Relaxed surfaces of FeGe (C2/m)

Miller indices refer to the conventional cell with roughly a = 11.6 Å, b = 4.0 Å, c = 4.9 Å, beta = 104.1°. A slab's termination, or an adsorbate's site, needn't be the most stable one. Unless it was free, the lattice is the bulk crystal's, which may come from another functional.

A (010) slab (24 Fe and 24 Ge atoms, net moment 57.5 μB), relaxed in r2SCAN:
48
Lattice="4.9467 0 0 2.0201 11.3842 0 0 0 24.2101" pbc="T T F"
Ge 3.7 2.146 6.845
Ge 3.266 9.238 6.845
Ge 2.214 4.853 6.956
Ge 4.753 6.531 6.956
Fe 2.473 0 7.119
Fe 1.229 2.276 7.139
Fe 5.737 9.108 7.139
Fe 0 0 7.163
Ge 4.729 3.524 8.91
Ge 2.238 7.86 8.91
Fe 1.01 5.692 9.041
Fe 3.483 5.692 9.011
Ge 1.279 0.76 9.127
Fe 2.249 3.364 9.103
Fe 4.718 8.02 9.103
Ge 5.688 10.624 9.127
Fe 0 0 11.139
Fe 2.473 0 11.146
Ge 3.707 2.173 11.078
Fe 1.251 2.306 11.128
Ge 2.232 4.944 11.065
Ge 4.735 6.441 11.065
Fe 5.716 9.078 11.128
Ge 3.26 9.212 11.078
Ge 1.251 0.749 13.145
Fe 2.233 3.386 13.082
Ge 4.723 3.52 13.133
Fe 1.01 5.692 13.064
Fe 3.483 5.692 13.072
Ge 2.243 7.865 13.133
Fe 4.734 7.998 13.082
Ge 5.715 10.636 13.145
Fe 1.234 2.328 15.107
Ge 2.205 4.932 15.083
Ge 4.762 6.452 15.083
Fe 5.732 9.057 15.107
Fe 0 0 15.199
Fe 2.473 0 15.169
Ge 3.701 2.168 15.3
Ge 3.266 9.216 15.3
Fe 3.483 5.692 17.047
Fe 2.254 3.416 17.071
Fe 1.01 5.692 17.091
Fe 4.713 7.968 17.071
Ge 1.27 0.839 17.254
Ge 5.697 10.545 17.254
Ge 4.73 3.546 17.365
Ge 2.237 7.838 17.365

A (100) slab (8 Fe and 8 Ge atoms, net moment 19.2 μB), relaxed in r2SCAN with the first 8 atoms held:
16
Lattice="4.028 0 0 0 4.9467 0 0 0 24.1167" pbc="T T F"
Ge 2.014 2.222 9.984
Fe 2.014 4.725 10.135
Fe 0 0.778 11.203
Ge 0 3.281 11.355
Ge 2.014 0.767 12.762
Fe 0 2.02 13.515
Fe 0 4.493 13.515
Ge 2.014 3.273 14.268
Ge 0 2.264 7.144
Fe 2.014 3.435 7.837
Fe 2.014 0.995 7.88
Ge 0 4.699 8.348
Fe 0 3.252 15.734
Ge 0 0.774 15.797
Fe 2.014 4.391 16.645
Ge 2.014 1.986 17.175

A (20-1) slab (12 Fe and 12 Ge atoms, net moment 29.1 μB), relaxed in r2SCAN with the first 8 atoms held:
24
Lattice="4.028 0 0 2.014 6.6734 0 0 0 25.4577" pbc="T T F"
Ge 4.028 5.387 11.289
Fe 2.014 1.471 11.817
Fe 2.014 4.091 11.965
Fe 4.028 0.038 12.112
Ge 4.028 2.795 12.64
Ge 2.014 0.325 13.98
Fe 2.014 2.8 14.074
Ge 2.014 5.276 14.168
Ge 2.014 1.529 7.072
Fe 4.028 0.095 7.683
Fe 2.014 4 7.679
Fe 4.028 2.622 8.028
Ge 4.028 5.301 7.955
Ge 2.014 2.891 9.804
Fe 2.014 5.368 9.781
Ge 4.028 1.16 9.972
Ge 4.028 2.832 15.582
Fe 4.028 5.553 16.017
Fe 2.014 1.5 16.166
Fe 2.014 4.103 16.305
Ge 4.028 0.169 16.911
Fe 2.014 0.138 18.213
Ge 2.014 2.695 18.426
Ge 4.028 4.332 18.353

A (110) slab (12 Fe and 12 Ge atoms, net moment 28.2 μB), relaxed in r2SCAN:
24
Lattice="4.9467 0 0 -1.4633 6.0379 0 0 0 25.0296" pbc="T T F"
Ge 1.055 0.262 7.163
Ge -0.177 2.645 7.774
Fe 2.298 2.399 8.049
Fe 0.985 4.714 8.615
Fe 3.487 4.618 8.655
Ge 3.754 0.672 9.26
Fe 1.287 0.813 9.635
Ge 2.203 3.293 10.341
Ge -0.189 4.675 10.815
Fe 2.249 1.196 11.818
Ge -0.212 1.297 11.756
Fe 1.01 3.351 12.515
Fe 3.483 3.351 12.515
Fe -0.229 5.505 13.212
Ge 2.232 5.404 13.274
Ge 2.209 2.027 14.214
Ge -0.183 3.408 14.689
Fe 0.733 5.888 15.394
Ge 3.213 6.03 15.769
Fe 1.035 1.987 16.414
Fe 3.48 2.084 16.374
Fe -0.278 4.302 16.98
Ge 2.197 4.056 17.256
Ge 2.428 0.401 17.867

A (31-2) slab (24 Fe and 24 Ge atoms, net moment 58.6 μB), relaxed in r2SCAN:
48
Lattice="6.9707 0 0 2.1711 8.1446 0 0 0 24.7091" pbc="T T F"
Ge 6.353 0.042 6.951
Ge 6.73 4.838 7.021
Fe 1.846 0.776 7.293
Ge 2.435 3.231 7.274
Fe 2.088 5.721 7.303
Fe 4.461 1.577 7.374
Ge 4.577 6.286 7.529
Fe 6.965 2.33 7.737
Ge 3.367 0.049 9.048
Ge 5.164 3.267 9.037
Fe 7.815 4.159 9.191
Fe 3.296 4.844 9.263
Fe 5.712 0.814 9.352
Ge 8.449 6.572 9.508
Ge 1.121 1.472 9.704
Fe 5.832 5.61 9.663
Ge 2.233 3.417 11.062
Ge 3.961 6.476 11.1
Fe 6.641 7.446 11.108
Fe 4.591 4.105 11.325
Fe 9.128 8.139 11.376
Fe 2.493 0.72 11.648
Ge 5.141 1.704 11.561
Ge 6.958 4.749 11.639
Ge 0.665 1.595 13.148
Fe 3.314 2.579 13.062
Ge 7.991 6.694 13.07
Fe 5.82 3.304 13.333
Fe 3.387 7.338 13.384
Fe 1.337 3.997 13.602
Ge 4.017 4.967 13.61
Ge 5.745 8.026 13.647
Ge 4.685 1.827 15.005
Fe 2.146 5.833 15.046
Ge 6.5 4.871 15.201
Fe 7.065 2.484 15.358
Fe 4.682 6.599 15.446
Fe 7.134 7.284 15.518
Ge 0.643 0.031 15.672
Ge 2.44 3.249 15.661
Fe 5.812 0.968 16.972
Ge 3.401 5.157 17.18
Fe 1.346 1.721 17.335
Ge 3.372 0.067 17.435
Fe 3.96 2.523 17.416
Fe 5.89 5.722 17.406
Ge 8.219 6.605 17.688
Ge 6.424 3.256 17.758

A (510) slab (24 Fe and 24 Ge atoms, net moment 57.9 μB), relaxed in r2SCAN:
48
Lattice="4.9467 0 0 -1.4633 11.5675 0 0 0 24.7215" pbc="T T F"
Ge -0.092 3.262 7.104
Ge 2.116 5.634 7.113
Fe 1.008 1.132 7.434
Ge 3.349 7.946 7.438
Fe 3.525 1.178 7.45
Fe -0.313 5.659 7.523
Fe 0.861 8 7.536
Ge 0.833 10.518 7.638
Ge 3.287 11.193 8.971
Ge 2.215 2.223 9.266
Fe 0.747 4.432 9.392
Ge 3.234 4.63 9.428
Fe -0.421 9.126 9.373
Fe 2.044 9.098 9.36
Fe -0.237 2.137 9.473
Ge 0.804 6.959 9.723
Ge 3.303 7.735 11.021
Fe -0.443 5.597 11.344
Ge 0.779 10.176 11.26
Fe 0.795 0.924 11.366
Ge 3.297 1.043 11.441
Fe 2.021 5.612 11.397
Fe 3.278 10.232 11.391
Ge 0.757 3.469 11.723
Ge 3.284 4.228 12.999
Fe 2.019 2.086 13.324
Ge 0.743 6.654 13.281
Fe -0.702 9.033 13.33
Fe 4.483 2.1 13.378
Fe 3.245 6.773 13.356
Ge 1.798 9.088 13.462
Ge -0.726 11.53 13.7
Ge 3.236 0.738 14.999
Fe -0.67 5.56 15.249
Ge 0.806 3.068 15.293
Fe 3.294 3.265 15.329
Fe 2.998 10.138 15.348
Fe 0.533 10.166 15.361
Ge 1.825 5.474 15.456
Ge -0.71 8.072 15.751
Ge 1.743 8.747 17.083
Fe 4.353 2.038 17.199
Fe 1.716 11.265 17.185
Fe 0.515 6.52 17.271
Fe 3.032 6.565 17.287
Ge -0.772 11.319 17.283
Ge 1.924 2.063 17.609
Ge 4.133 4.436 17.618

A (311) slab (40 Fe and 40 Ge atoms, net moment 96.2 μB), relaxed in r2SCAN:
80
Lattice="6.3793 0 0 -1.0185 15.9829 0 0 0 25.2639" pbc="T T F"
Ge 0.94 3.493 7.523
Ge 3.566 11.48 7.569
Fe 0.556 14.69 7.7
Ge 0.848 12.345 8.032
Ge 2.404 7.019 8.137
Ge 4.732 15.284 8.115
Ge 4.406 4.753 8.181
Fe 0.257 5.762 8.221
Fe 2.85 13.776 8.206
Fe 1.033 1.161 8.261
Fe 3.587 9.156 8.276
Fe -0.67 10.51 8.429
Fe 3.074 2.606 8.463
Ge 5.625 7.92 8.739
Ge 3.14 0.093 8.885
Ge 5.274 1.898 9.113
Fe 4.968 12.901 9.086
Fe 2.193 4.809 9.252
Ge 1.366 9.536 9.305
Fe 4.015 3.641 10.442
Ge -0.088 4.701 10.445
Fe 1.049 6.895 10.357
Fe 0.288 11.585 10.397
Ge 2.605 12.654 10.405
Fe 3.722 14.846 10.413
Fe 0.442 0.29 10.471
Ge 1.754 2.574 10.483
Fe 3.133 8.289 10.506
Ge 4.399 10.59 10.451
Ge -0.652 13.733 11.314
Ge 3.06 5.778 11.358
Fe 5.918 2.497 11.514
Ge 5.199 7.438 11.531
Fe 2.227 10.493 11.51
Ge 1.48 15.378 11.568
Ge 5.513 0.329 12.621
Fe 1.415 1.394 12.624
Ge 3.7 2.475 12.606
Fe 4.961 4.686 12.616
Fe 0.578 6.134 12.648
Fe 4.124 9.426 12.639
Ge 0.026 10.491 12.643
Fe 1.252 12.696 12.573
Ge 1.839 8.345 12.658
Fe 3.269 14.107 12.691
Ge 0.34 3.382 13.732
Fe -0.379 8.323 13.75
Ge 3.041 11.424 13.696
Fe 3.312 0.327 13.754
Ge 2.479 5.042 13.906
Ge 5.173 13.07 13.95
Ge 1.14 0.23 14.813
Fe 2.406 2.531 14.758
Ge 5.628 6.119 14.819
Fe 1.525 7.179 14.822
Ge 3.786 8.246 14.78
Fe 5.098 10.53 14.793
Fe 4.49 3.925 14.907
Fe 0.799 11.956 14.851
Ge 1.916 14.149 14.859
Fe 4.233 15.218 14.867
Ge 4.173 1.284 15.958
Fe 3.346 6.012 16.011
Ge 0.265 8.922 16.151
Fe -0.448 13.902 16.178
Ge 2.399 10.727 16.379
Ge -0.086 2.9 16.525
Fe 6.209 0.31 16.835
Fe 2.466 8.214 16.801
Fe 1.953 1.664 16.988
Fe 5.282 5.058 17.043
Fe 4.507 9.66 17.003
Ge 3.135 3.801 17.127
Ge 1.133 6.067 17.082
Ge -0.212 11.519 17.149
Fe 1.671 13.027 17.058
Ge 3.673 14.458 17.232
Fe 3.964 12.113 17.564
Ge 4.6 7.327 17.741
Ge 0.955 15.323 17.694

A (201) slab (16 Fe and 16 Ge atoms, net moment 38.5 μB), relaxed in r2SCAN with the first 11 atoms held:
32
Lattice="4.028 0 0 2.014 8.5726 0 0 0 26.6616" pbc="T T F"
Ge 2.014 4.902 11.466
Fe 4.028 6.791 11.513
Fe 2.014 2.524 12.244
Ge 2.014 0.146 13.022
Fe 2.014 6.829 12.976
Ge 4.028 2.961 13.639
Fe 2.014 4.373 13.887
Ge 4.028 5.786 14.134
Ge 4.028 0.028 14.751
Fe 2.014 1.918 14.797
Fe 2.014 6.223 15.529
Ge 2.014 3.728 7.155
Fe 4.028 5.233 7.385
Ge 2.014 6.712 7.595
Ge 2.014 1.238 8.037
Fe 4.028 2.999 8.392
Fe 4.028 7.375 8.782
Fe 2.014 3.103 9.798
Ge 4.028 5.02 9.773
Ge 2.014 7.783 10.249
Fe 2.014 0.625 10.532
Ge 4.028 2.033 10.823
Fe 4.028 1.996 16.293
Ge 2.014 3.808 16.354
Ge 4.028 6.697 16.819
Fe 2.014 8.047 17.204
Ge 2.014 0.967 17.436
Fe 2.014 5.616 17.965
Ge 4.028 3.827 18.345
Fe 4.028 1.345 18.735
Fe 4.028 6.19 19.268
Ge 2.014 7.544 19.697

A (310) slab (16 Fe and 16 Ge atoms, net moment 38.1 μB), relaxed in r2SCAN with the first 12 atoms held:
32
Lattice="4.9467 0 0 -1.4633 8.301 0 0 0 24.9418" pbc="T T F"
Fe 4.725 1.091 10.435
Ge 3.273 6.857 10.682
Fe -0.453 4.874 11.515
Fe 2.02 4.874 11.515
Ge 0.767 2.892 12.348
Fe 0.778 0.357 12.594
Ge 3.281 0.461 12.704
Ge 0.759 6.356 13.087
Fe 3.262 6.46 13.197
Ge 3.273 3.925 13.444
Fe 2.02 1.943 14.277
Fe 4.493 1.943 14.277
Ge 3.319 6.267 7.085
Fe 0.822 6.155 7.238
Ge 2.129 3.885 7.402
Fe -0.315 3.982 7.771
Ge -0.011 1.547 7.916
Fe -0.445 7.82 8.718
Fe 2.049 7.833 8.686
Ge 0.799 5.839 9.618
Fe 0.765 3.294 9.863
Ge 3.259 3.427 9.886
Ge 2.229 1.041 10.214
Ge -0.762 8.265 15.142
Fe -0.587 5.719 15.216
Ge 1.911 5.718 15.56
Ge 0.765 3.401 15.935
Fe 3.268 3.438 15.941
Ge 3.183 0.996 16.304
Fe 0.438 7.124 16.944
Fe 2.942 7.345 17.135
Ge 3.804 5.173 17.638

A (31-1) slab (32 Fe and 32 Ge atoms, net moment 77.2 μB), relaxed in r2SCAN:
64
Lattice="6.9707 0 0 -2.6164 12.4874 0 0 0 24.5638" pbc="T T F"
Fe -0.018 0.464 7.615
Ge 0.964 10.484 7.81
Fe 4.573 0.487 7.937
Ge 5.896 2.605 7.904
Ge 2.483 4.125 7.902
Ge 4.668 8.516 8.01
Fe 2.985 6.624 8.065
Fe 0.181 4.671 8.228
Fe -1.426 10.793 8.346
Ge 0.529 7.045 8.446
Ge 2.159 0.615 8.512
Ge 4.784 5.046 8.806
Ge 3.192 11.144 8.856
Fe 3.696 2.412 9.174
Fe 2.274 8.716 9.158
Fe 1.074 2.742 9.517
Fe -0.211 9.08 9.581
Fe 5.625 3.316 10.395
Ge 3.484 6.963 10.444
Fe 4.301 9.587 10.36
Ge 4.837 0.703 10.486
Ge 0.501 5.006 10.608
Ge -0.794 11.26 10.704
Fe 1.071 7.4 10.932
Fe 2.422 1.151 10.986
Ge 2.958 3.568 11.18
Ge 1.644 9.806 11.249
Ge 0.053 1.6 11.539
Ge -1.287 7.862 11.504
Fe 4.827 5.249 11.667
Fe 3.509 11.477 11.753
Fe 2.333 5.672 12.251
Fe 1.014 11.941 12.313
Fe -0.162 6.137 12.811
Fe -1.48 12.365 12.897
Ge 5.91 3.526 13.024
Ge 4.634 9.752 13.06
Ge 1.703 7.807 13.315
Ge 3.006 1.558 13.384
Fe 3.541 3.975 13.578
Fe 2.276 10.214 13.632
Ge 4.141 6.353 13.859
Ge 5.462 0.12 13.956
Ge 1.126 4.423 14.077
Ge -0.137 10.651 14.12
Fe 0.338 1.811 14.169
Fe -0.954 8.026 14.204
Fe 4.889 2.384 15.047
Fe 3.558 8.533 14.983
Fe 2.268 2.714 15.389
Fe 1.073 8.898 15.405
Ge 0.155 6.47 15.707
Ge 1.179 0.08 15.758
Ge 3.804 4.512 16.052
Ge 2.818 10.569 16.117
Fe 4.773 6.82 16.217
Fe 5.782 0.455 16.336
Fe 0.362 10.989 16.499
Fe 1.39 4.639 16.627
Ge -1.321 9.097 16.554
Ge 3.481 1.001 16.662
Ge 0.067 2.522 16.66
Ge 2.383 7.129 16.754
Fe 5.981 4.662 16.949
